Relaxed structures: amorphous Si95Zr5 oxynitride with 40% N

A learned potential made each cell by melting and quenching, and DFT then relaxed it at 0 K.

A cell of the glass, with its volume free (N26O39Si37Zr2), relaxed in r2SCAN+rVV10:
104
Lattice="10.9564 0 0 0 10.9564 0 0 0 10.9564" pbc="T T T"
Si 0.77 5.477 0.042
N 7.045 1.513 0.065
Si 9.057 5.114 0.061
O 1.684 8.82 0.089
O 10.561 1.138 0.183
O 10.509 4.412 0.222
O 6.614 6.649 0.226
Si 0.11 8.485 0.27
O 0.103 6.877 0.52
Si 7.68 2.879 0.694
O 4.126 6.487 0.836
O 4.344 1.202 1.043
N 4.034 9.467 1.008
N 2.006 5.075 1.105
Si 2.983 3.685 1.361
N 8.439 10.734 1.421
Si 9.657 1.06 1.527
O 9.001 2.526 1.517
O 8.619 5.711 1.494
Si 2.484 8.994 1.479
O 6.638 3.525 1.692
Si 7.296 6.653 1.721
N 10.601 9.281 1.835
O 7.896 8.138 1.945
Si 2.993 6.163 1.968
Si 3.837 10.903 1.993
O 4.333 4.227 2.128
Si 8.89 9.356 2.335
N 2.145 10.492 2.292
N 2.286 7.636 2.457
O 2.301 2.874 2.594
Si 5.849 4.336 2.79
N 6.262 5.982 2.881
Si 0.581 10.416 2.986
N 10.556 0.973 3.056
O 4.606 0.001 3.413
N 2.753 5.536 3.675
O 8.83 2.951 3.904
Si 2.188 3.877 3.943
O 0.206 6.502 3.874
Si 1.78 6.951 3.94
O 8.75 9.642 3.915
Si 10.332 2.347 4.236
N 0.408 3.804 4.178
N 6.049 3.568 4.334
N 4.664 8.322 4.306
Si 10.374 5.208 4.377
N 0.486 9.903 4.643
Zr 5.475 6.699 4.729
Si 4.458 9.911 4.701
Si 7.547 2.822 4.881
O 7.271 1.179 4.987
O 3.282 3.268 5.012
N 8.909 5.394 4.983
O 1.952 7.711 5.334
O 3.006 10.164 5.396
Zr 9.666 10.634 5.377
Si 4.814 3.506 5.599
O 7.129 7.418 5.581
Si 1.694 9.285 5.709
N 10.18 1.765 5.847
O 5.472 10.45 5.858
Si 8.247 6.412 6.114
Si 6.237 0.83 6.231
O 5.268 2.145 6.416
N 4.979 5.022 6.399
O 7.943 3.093 6.468
O 1.368 3.779 7.038
Si 9.394 2.689 7.166
O 9.439 6.877 7.191
N 1.402 9.368 7.395
N 9.561 10.01 7.366
O 7.163 0.487 7.517
O 2.574 1.051 7.505
N 7.413 5.624 7.593
Si 5.827 5.243 7.796
Si 2.15 2.563 7.871
N 9.87 4.237 7.924
O 3.473 3.437 8.184
Si 8.559 0.133 8.264
Si 8.989 5.688 8.255
Si 2.193 10.623 8.335
Si 0.524 4.176 8.431
Si 10.898 9.585 8.381
N 9.415 1.61 8.547
N 0.722 10.937 9.133
N 0.983 2.668 9.159
O 3.485 10.171 9.235
N 5.112 5.13 9.398
O 1.066 5.417 9.363
O 5.111 2.19 9.548
Si 4.283 3.577 9.544
Si 10.869 1.399 9.553
O 4.798 7.911 9.75
O 10.476 8.667 9.701
O 8.384 10.371 9.699
O 9.106 6.162 9.782
Si 4.516 9.435 10.309
N 5.859 10.463 10.428
O 8.011 3.983 10.519
Si 5.146 6.524 10.538
Si 5.433 1.152 10.741
O 3.334 3.314 10.814
Si 7.483 10.833 10.954

A cell of the glass, with its volume free (N26O39Si37Zr2), relaxed in r2SCAN+rVV10:
104
Lattice="11.4664 0 0 0 11.4664 0 0 0 11.4664" pbc="T T T"
O 10.977 6.069 0.028
Si 2.558 7.185 0.085
Si 5.605 8.187 0.183
O 10.926 9.865 0.18
O 2.041 10.178 0.34
Si 6.944 10.765 0.267
O 8.743 2.93 0.766
O 8.494 10.644 0.823
N 10.679 1.105 0.862
N 8.595 5.696 1.048
Si 10.068 10.931 1.071
O 5.919 11.157 1.45
Si 10.263 5.943 1.472
O 2.176 7.15 1.67
Si 8.577 4.122 1.85
N 5.636 8.537 1.946
Si 2.09 10.415 1.942
O 1.523 0.416 2.342
O 10.976 7.177 2.284
Si 0.01 0.985 2.501
N 10.191 4.502 2.463
Si 5.198 10.168 2.463
O 3.603 10.31 2.466
Si 1.019 7.697 2.675
O 1.156 9.304 2.678
O 10.475 11.105 2.691
N 7.433 3.68 2.939
O 6.026 5.964 2.879
Si 5.982 7.51 3.216
N 0.174 2.243 3.721
Si 10.73 3.759 3.887
Si 6.688 4.779 3.881
O 5.839 10.488 3.894
O 1.326 7.155 4.168
O 3.044 3.473 4.571
N 0.622 4.514 4.596
Si 1.478 3.063 4.824
N 6.218 7.954 4.774
O 7.727 5.766 4.859
N 5.645 4.45 5.129
Si 0.571 6.108 5.138
O 10.432 6.444 5.078
N 9.496 3.838 5.184
Si 5.9 9.58 5.239
Si 4.058 4.297 5.6
Si 9.183 5.557 5.593
O 4.344 9.506 5.76
O 7.494 1.716 5.94
N 3.877 5.955 6.08
Si 8.828 2.634 6.221
Zr 5.977 6.267 6.362
N 6.876 10.32 6.4
N 1.462 2.431 6.457
O 1.204 6.217 6.625
Si 6.69 0.496 6.688
O 5.081 0.872 6.7
N 9.971 1.504 6.879
O 2.493 10.987 6.945
O 3.883 3.497 7.03
Si 2.708 6.594 7.132
Si 0.183 1.569 7.215
N 8.857 6.135 7.17
O 2.745 8.205 7.314
Si 4.132 9.009 7.296
Si 3.919 0.144 7.605
O 5.469 8.015 7.609
Si 2.669 2.764 7.772
N 8.648 3.453 7.782
Si 1.207 11.105 7.947
N 6.397 5.068 8.126
Si 8.093 5.007 8.239
O 7.236 0.376 8.323
O 3.2 1.365 8.429
O 8.218 8.496 8.447
N 4.529 10.252 8.383
Si 9.68 2.307 8.477
N 11.335 2.557 8.634
O 3.08 6.115 8.63
Si 9.137 7.198 8.57
Zr 6.6 9.628 8.564
N 2.14 3.647 9.144
O 10.578 7.665 9.15
O 6.266 2.532 9.19
O 0.3 5.419 9.234
N 0.878 10.38 9.313
Si 5.971 4.101 9.476
Si 7.347 1.43 9.624
Si 0.505 3.827 9.566
N 8.568 5.96 9.624
Si 3.081 4.937 9.716
N 9.025 1.738 9.92
O 4.506 4.317 10.021
Si 0.06 6.762 10.129
N 1.25 7.898 10.66
O 6.935 4.391 10.768
N 6.369 9.462 10.809
Si 0.878 9.614 10.784
O 6.822 0.638 10.87
N 11.19 3.394 10.996
O 2.552 5.615 11.092
Si 7.67 5.813 11.082
O 6.457 6.86 11.316
O 4.024 7.865 11.318
Si 9.936 2.306 11.358

A cell of the glass, with its volume free (N26O39Si37Zr2), relaxed in r2SCAN+rVV10:
104
Lattice="11.3991 0 0 0 11.3991 0 0 0 11.3991" pbc="T T T"
N 11.124 1.317 0.006
O 6.005 7.541 0.13
O 8.603 0.311 0.411
Si 7.07 11.196 0.484
O 3.529 8.266 0.645
O 0.865 8.564 0.626
N 5.987 1.125 0.666
Si 4.561 7.031 0.715
O 2.479 10.675 0.999
Si 9.811 1.242 1.051
Si 2.284 9.098 1.27
Si 8.023 3.807 1.442
O 9.273 2.714 1.474
O 6.66 10.157 1.658
O 8.607 5.254 1.983
N 6.651 3.427 2.25
Si 6.322 1.848 2.32
O 4.62 6.534 2.283
O 10.165 0.414 2.452
O 10.734 6.579 2.675
N 2.067 8.82 2.893
O 7.611 0.927 3.006
Si 9.383 5.875 3.217
O 6.446 8.167 3.177
Si 6.892 9.728 3.184
O 5.209 1.35 3.448
Si 8.977 0.179 3.532
Si 5.396 7.018 3.581
O 8.455 10.003 3.565
Zr 0.311 7.905 3.669
O 8.586 7.022 4.105
Si 2.798 8.584 4.348
O 9.809 4.796 4.361
O 6.214 6.023 4.539
N 5.834 10.273 4.479
Si 5.511 0.562 4.823
N 4.35 7.8 4.834
N 1.851 7.195 4.874
N 9.402 0.702 5.107
O 10.773 8.873 5.098
O 2.646 9.926 5.218
Si 7.485 6.766 5.289
O 8.109 3.2 5.54
Si 5.53 9.043 5.637
O 4.17 0.602 5.744
O 6.712 1.082 5.79
Si 9.079 4.475 5.765
Si 3.078 6.65 5.867
Si 8.209 1.646 5.964
O 3.399 5.075 6.117
N 6.875 8.133 6.217
O 8.131 5.702 6.292
O 0.469 1.688 6.361
Si 3.35 10.781 6.406
Si 10.472 0.748 6.484
Si 10.74 9.005 6.72
N 10.123 4.16 7.022
N 4.586 9.631 6.986
N 10.949 10.649 7.196
O 0.67 8.294 7.343
N 9.2 1.553 7.42
N 2.968 7.358 7.433
Si 1.637 1.584 7.541
N 9.419 8.272 7.487
N 2.252 11.347 7.51
Si 2.87 4.494 7.603
Si 7.8 8.693 7.638
N 1.361 5.268 7.808
O 7.354 10.291 7.821
N 2.757 2.815 7.972
Si 4.144 8.338 7.972
Si 9.418 3.066 8.182
Si 11.158 4.809 8.187
Si 1.24 6.988 8.176
Si 0.771 10.899 8.409
O 10.876 6.417 8.503
O 7.994 3.636 8.702
O 3.868 5.088 8.716
N 0.682 1.165 8.93
Si 9.442 7.339 9.092
Si 6.826 11.121 9.091
N 6.164 1.166 9.163
N 7.701 7.937 9.156
O 5.044 8.049 9.212
N 10.699 3.526 9.298
N 6.296 5.599 9.696
O 1.496 7.459 9.717
Si 3.134 2.601 9.761
O 8.969 5.884 9.777
Si 7.796 4.781 9.854
Si 6.371 7.299 9.946
N 0.993 10.106 9.861
Si 4.789 4.882 10.042
O 3.667 1.027 10.218
Si 0.212 2.39 10.157
O 10.343 8.227 10.171
N 4.649 3.226 10.318
Si 0.512 8.576 10.426
Si 5.32 1.642 10.543
O 6.918 10.317 10.486
N 1.775 2.741 10.702
Zr 1.67 0.43 11.048
O 7.808 3.996 11.235
O 4.088 5.775 11.224

A cell of the glass, with its volume free (N26O39Si37Zr2), relaxed in r2SCAN+rVV10:
104
Lattice="10.991 0 0 0 10.991 0 0 0 10.991" pbc="T T T"
Si 0.672 0.274 0.101
N 6.502 7.034 0.122
O 6.236 1.548 0.184
Si 9.028 4.562 0.379
N 5.151 4.472 0.535
O 4.828 10.478 0.495
N 10.543 3.614 0.609
Si 3.408 9.548 0.64
Si 8.969 10.766 0.575
Si 3.654 3.645 0.802
N 1.114 5.925 0.828
N 3.677 1.907 0.85
Si 7.462 2.337 0.898
Si 5.354 6.113 1.015
O 3.809 6.651 1.049
Si 5.065 0.976 1.129
N 8.86 1.438 1.115
O 0.495 8.768 1.307
N 0.333 0.688 1.744
Si 10.305 2.19 1.772
Si 2.551 5.963 1.794
Si 0.468 7.187 1.823
O 8.587 5.112 1.882
O 9.305 9.913 1.961
O 2.972 4.397 2.098
O 6.828 2.783 2.342
Si 10.908 10.026 2.323
N 3.427 9.419 2.402
O 5.686 6.179 2.593
O 10.078 6.993 2.628
N 5.494 0.544 2.712
N 1.854 7.059 2.885
Si 8.954 5.976 3.225
O 10.119 2.874 3.262
Si 4.785 10.075 3.297
Si 6.528 1.694 3.496
Si 2.271 8.581 3.471
O 5.795 8.799 3.569
Si 6.126 7.187 3.74
N 0.806 9.484 3.695
O 7.729 6.942 3.796
O 7.869 0.924 3.866
O 10.361 0.393 4.367
O 5.99 2.521 4.743
N 9.466 5.169 4.69
Si 10.271 3.493 4.84
O 4.333 10.639 4.787
O 2.929 8.491 4.946
Si 8.959 0.888 5.036
O 5.109 6.761 4.977
Si 0.507 10.452 5.047
O 2.968 4.994 5.389
O 1.799 0.28 5.467
N 0.761 3.445 5.485
Si 3.321 0.608 5.702
N 3.475 2.291 5.666
N 9.25 2.342 5.862
O 8.487 10.627 5.934
Si 5.087 2.779 6.047
Si 2.269 3.595 6.006
Si 4.259 5.719 6
Si 9.107 6.17 6.096
N 8.946 7.922 6.331
Zr 4.307 8.649 6.333
O 10.936 9.783 6.417
N 5.212 4.424 6.538
O 6.264 8.636 6.528
N 7.462 6.034 6.653
Si 9.363 9.505 6.725
O 5.504 1.638 7.141
O 3.964 6.883 7.133
Si 7.418 7.676 7.092
O 3.779 10.682 7.095
O 7.37 3.395 7.326
O 10.087 5.738 7.318
Si 6.623 4.797 7.419
Si 8.715 2.538 7.501
O 2.597 3.723 7.669
Si 4.79 0.595 8.16
O 8.795 9.759 8.22
O 8.27 1.251 8.405
O 9.672 3.441 8.441
Si 10.04 4.997 8.742
N 5.988 10.512 8.695
O 7.303 7.761 8.777
Si 7.719 10.798 8.927
N 3.53 1.416 9.039
Si 3.336 3.211 8.994
N 6.498 5.294 9.038
O 4.958 3.381 9.211
O 0.518 4.983 9.356
Si 7.461 6.449 9.817
N 9.067 5.75 10.048
Si 6.089 4.085 10.155
O 1.18 1.623 10.322
Zr 5.979 9.02 10.269
Si 2.763 1.156 10.511
N 2.565 3.858 10.459
O 4.014 8.543 10.5
O 10.29 10.637 10.539
N 7.701 10.264 10.592
Si 0.939 4.5 10.836
N 7.649 3.637 10.852
N 2.239 10.555 10.963

A cell of the glass, with its volume free (N26O39Si37Zr2), relaxed in r2SCAN+rVV10:
104
Lattice="11.0709 0 0 0 11.0709 0 0 0 11.0709" pbc="T T T"
Si 9.079 0.861 0.055
O 10.786 6.932 0.222
Si 2.375 1.472 0.333
O 4.724 9.805 0.336
O 7.058 4.044 0.509
O 3.507 5.398 0.519
O 2.569 3.05 0.624
O 10.217 10.854 0.634
Si 0.708 10.456 0.817
O 6.85 8.344 0.863
Si 4.693 6.328 1.028
N 8.87 2.071 1.133
O 1.991 0.333 1.429
O 9.436 4.851 1.378
Si 8.295 3.534 1.483
Si 10.403 6.08 1.516
Si 5.434 8.933 1.516
O 0.794 9.269 1.944
N 4.264 7.767 1.974
N 5.256 5.615 2.517
O 5.894 9.749 2.832
N 7.524 3.752 3.008
N 10.984 6.474 3.035
O 6.242 1.257 3.116
Si 4.145 6.707 3.343
O 2.634 6.095 3.422
O 0.352 0.281 3.459
Si 0.753 9.771 3.462
Si 6.299 4.833 3.57
Si 5.681 10.995 3.804
Si 6.78 2.532 3.931
O 8.725 0.06 4.045
O 4.095 0.116 4.122
Si 1.185 5.868 4.075
O 10.579 9.003 4.165
Si 10.148 0.773 4.334
O 2.153 9.414 4.252
O 10.006 2.407 4.435
N 5.534 3.567 4.486
O 0.928 4.337 4.495
Si 10.489 7.437 4.456
O 6.889 5.877 4.676
O 4.569 6.957 4.869
O 9.027 7.109 4.938
Si 3.082 10.424 5.109
O 7.609 2.174 5.309
O 6.31 10.897 5.316
O 3.055 3.369 5.399
N 0.713 6.899 5.411
Si 9.027 2.977 5.607
O 8.979 4.58 5.615
Si 8.151 5.97 5.678
N 10.428 0.185 5.943
O 2.143 0.357 5.869
Si 4.583 3.576 5.862
Si 1.557 3.745 5.878
Zr 8.409 10.628 6.018
O 0.905 2.37 6.405
O 4.037 9.895 6.378
Si 4.439 6.596 6.478
O 7.849 8.838 6.53
Si 0.776 0.732 6.642
N 4.639 4.972 6.896
N 2.97 7.372 6.964
Zr 5.567 0.569 7.117
O 9.3 2.489 7.093
N 1.458 4.986 7.114
Si 1.347 6.787 7.055
N 4.926 2.509 7.218
N 7.769 6.361 7.298
N 5.355 7.787 7.374
Si 7.05 7.918 7.595
Si 3.885 8.679 7.563
N 7.421 0.202 7.789
N 0.912 0.07 8.268
Si 4.556 3.872 8.295
Si 1.369 4.216 8.64
Si 8.695 5.731 8.648
N 10.283 6.027 8.572
N 0.951 7.873 8.553
Si 9.507 2.834 8.669
N 0.191 2.996 8.786
N 3.25 9.524 8.924
N 8.375 4.026 9.033
Si 1.468 9.521 8.971
N 3.053 3.752 9.116
N 7.167 8.692 9.191
O 5.472 10.84 9.155
Si 0.218 1.336 9.265
Si 7.16 10.446 9.267
O 5.651 4.2 9.433
N 9.603 1.336 9.534
Si 0.266 6.594 9.69
N 1.324 5.255 10.048
N 7.686 6.178 10.014
Si 7.113 4.53 10.063
Si 4.145 10.469 10.068
O 3.533 0.847 10.442
Si 6.839 7.561 10.471
O 1.186 9.676 10.545
O 0.964 1.31 10.663
Si 2.675 4.383 10.696
O 5.346 6.845 10.705
O 7.742 10.99 10.665

A cell of the glass, with its volume free (N26O39Si37Zr2), relaxed in r2SCAN+rVV10:
104
Lattice="11.3879 0 0 0 11.3879 0 0 0 11.3879" pbc="T T T"
N 2.26 6.464 0.277
Si 3.325 9.761 0.363
N 3.605 0.033 0.503
O 1.025 2.819 0.516
O 9.749 3.125 0.466
O 6.926 5.219 0.627
Si 1.76 7.954 0.904
O 5.492 1.751 1.111
Si 2.547 2.933 1.084
Si 3.594 5.703 1.107
Si 11.089 3.222 1.38
Si 10.126 7.26 1.507
N 3.235 8.646 1.641
O 2.932 4.375 1.699
Si 4.221 0.874 1.81
O 9.237 5.93 1.779
Si 7.62 5.646 2.013
N 0.402 7.774 2.114
O 0.086 4.595 2.249
O 11.127 10.916 2.243
N 9.387 8.619 2.287
N 3.008 1.952 2.403
O 4.327 6.365 2.389
O 7.17 7.122 2.615
Si 10.9 9.361 2.637
N 11.02 2.324 2.832
Si 3.834 7.796 2.957
O 8.973 0.591 3.147
N 4.66 11.325 3.132
Si 10.597 0.765 3.229
N 7.489 4.293 3.157
Si 7.974 8.391 3.323
N 7.119 9.969 3.573
Si 0.145 3.785 3.711
O 5.016 8.502 3.75
Si 3.195 2.81 3.929
Si 0.944 7.609 3.95
O 2.554 7.593 3.932
Si 5.455 10.041 3.933
Si 6.267 3.163 4.011
N 4.719 3.547 3.977
Si 7.85 0.044 4.172
O 1.705 3.57 4.202
N 0.162 9.147 4.183
O 2.286 10.777 4.203
Si 8.616 4.142 4.399
Si 3.683 0.124 4.566
N 6.945 1.495 4.653
N 10.177 4.26 4.723
N 11.122 0.429 4.847
N 0.438 6.381 4.943
N 8.555 7.901 4.856
Si 0.886 10.513 4.934
O 3.304 1.597 5.079
O 4.765 10.548 5.381
O 7.425 3.696 5.499
N 8.696 10.799 5.591
Si 9.083 9.169 5.773
Si 9.978 0.491 6.181
Si 7.497 2.139 6.186
Zr 9.925 6.479 6.244
O 9.081 1.858 6.387
Si 1.261 5.926 6.393
O 1.207 10.008 6.409
O 2.417 4.804 6.605
N 10.185 8.628 6.878
O 8.312 5.601 7.135
O 1.784 7.331 7.051
O 11.287 5.506 7.232
O 6.627 2.141 7.532
Si 11.348 9.784 7.47
N 10.727 11.379 7.575
O 4.306 3.299 7.804
Si 2.766 3.876 7.925
O 1.731 2.672 8.061
Si 5.454 2.51 8.638
Si 1.646 7.787 8.592
Si 8.196 5.589 8.746
N 0.784 9.215 8.812
Zr 0.516 1.275 8.879
O 9.355 6.683 9.144
O 2.708 4.873 9.219
O 3.098 7.492 9.268
O 10.527 2.562 9.386
O 6.738 5.929 9.395
O 0.69 6.748 9.393
N 2.251 0.075 9.45
O 8.562 4.194 9.51
N 4.979 1.168 9.648
N 5.914 3.423 10.095
Si 10.674 6.477 10.063
Si 1.108 10.317 10.089
Si 3.798 11.385 10.077
Si 3.106 6.129 10.152
Si 9.872 3.658 10.298
O 4.193 9.754 10.316
O 11.266 11.319 10.325
O 10.791 4.966 10.581
Si 6.05 5.065 10.613
Si 5.05 2.262 11.008
N 4.527 5.694 11.047
O 3.492 2.745 11.181
O 10.428 7.461 11.333
N 1.655 9.349 11.359
